Relaxed structures: BiRuF6

In BiRuF6, one Ru atom in 4 was replaced by Ti or Sn. All runs used one cell of 32 atoms, in which the atoms and the lattice relaxed.

BiRuF6 (R-3), spin-polarized, relaxed in r2SCAN:
{"group": "R-3", "cell": {"a": 5.306, "c": 14.875}, "sites": [["Bi", "3a", 0, 0, 0], ["F", "18f", 0.0046, 0.6976, 0.4211], ["Ru", "3b", 0, 0, 0.5]]}

BiRuF6 (R-3), spin-polarized, relaxed in PBEsol:
{"group": "R-3", "cell": {"a": 5.355, "c": 14.872}, "sites": [["Bi", "3a", 0, 0, 0], ["F", "18f", 0.0061, 0.3023, 0.5787], ["Ru", "3b", 0, 0, 0.5]]}

BiRuF6 (R-3), spin-polarized, relaxed in r2SCANh:
{"group": "R-3", "cell": {"a": 5.335, "c": 14.837}, "sites": [["Bi", "3a", 0, 0, 0], ["F", "18f", 0.0023, 0.3037, 0.5787], ["Ru", "3b", 0, 0, 0.5]]}

BiRuF6 (R-3), spin-polarized, relaxed in HSE06 (doubtful: it relaxed to a cell whose proportions differ from the given one's by over 8%):
{"group": "R-3", "cell": {"a": 5.682, "c": 14.619}, "sites": [["Bi", "3a", 0, 0, 0], ["F", "18f", 0.0253, 0.4078, 0.2452], ["Ru", "3b", 0, 0, 0.5]]}

Ti substituting for Ru in BiRuF6 (R-3), 1 in 4, spin-polarized, relaxed in r2SCAN:
{"group": "R-3", "cell": {"a": 10.585, "c": 14.956}, "sites": [["Bi", "3a", 0, 0, 0], ["Bi", "9e", 0, 0.5, 0], ["F", "18f", 0.0012, 0.3446, 0.5777], ["F", "18f", 0.0036, 0.148, 0.4251], ["F", "18f", 0.013, 0.8306, 0.9125], ["F", "18f", 0.017, 0.1804, 0.7511], ["Ru", "9d", 0, 0.5, 0.5], ["Ti", "3b", 0, 0, 0.5]]}

Ti substituting for Ru in BiRuF6 (R-3), 1 in 4, spin-polarized, relaxed in PBEsol (doubtful):
{"group": "R-3", "cell": {"a": 10.793, "c": 14.846}, "sites": [["Bi", "3a", 0, 0, 0], ["Bi", "9e", 0, 0.5, 0], ["F", "18f", 0.007, 0.6556, 0.4225], ["F", "18f", 0.0102, 0.1477, 0.4256], ["F", "18f", 0.0166, 0.1878, 0.7511], ["F", "18f", 0.0203, 0.8385, 0.9123], ["Ru", "9d", 0, 0.5, 0.5], ["Ti", "3b", 0, 0, 0.5]]}

Sn substituting for Ru in BiRuF6 (R-3), 1 in 4, spin-polarized, relaxed in r2SCAN:
{"group": "R-3", "cell": {"a": 10.584, "c": 15.171}, "sites": [["Bi", "3a", 0, 0, 0], ["Bi", "9e", 0, 0.5, 0], ["F", "18f", 0.0036, 0.6628, 0.4241], ["F", "18f", 0.0052, 0.8522, 0.5766], ["F", "18f", 0.0139, 0.8337, 0.9116], ["F", "18f", 0.0195, 0.1842, 0.7494], ["Ru", "9d", 0, 0.5, 0.5], ["Sn", "3b", 0, 0, 0.5]]}

Sn substituting for Ru in BiRuF6 (R-3), 1 in 4, spin-polarized, relaxed in PBEsol:
{"group": "R-3", "cell": {"a": 10.988, "c": 14.896}, "sites": [["Bi", "3a", 0, 0, 0], ["Bi", "9e", 0, 0.5, 0], ["F", "18f", 0.0033, 0.1496, 0.4216], ["F", "18f", 0.0076, 0.6902, 0.7576], ["F", "18f", 0.0146, 0.1939, 0.7518], ["F", "18f", 0.0279, 0.8464, 0.9128], ["Ru", "9d", 0, 0.5, 0.5], ["Sn", "3b", 0, 0, 0.5]]}
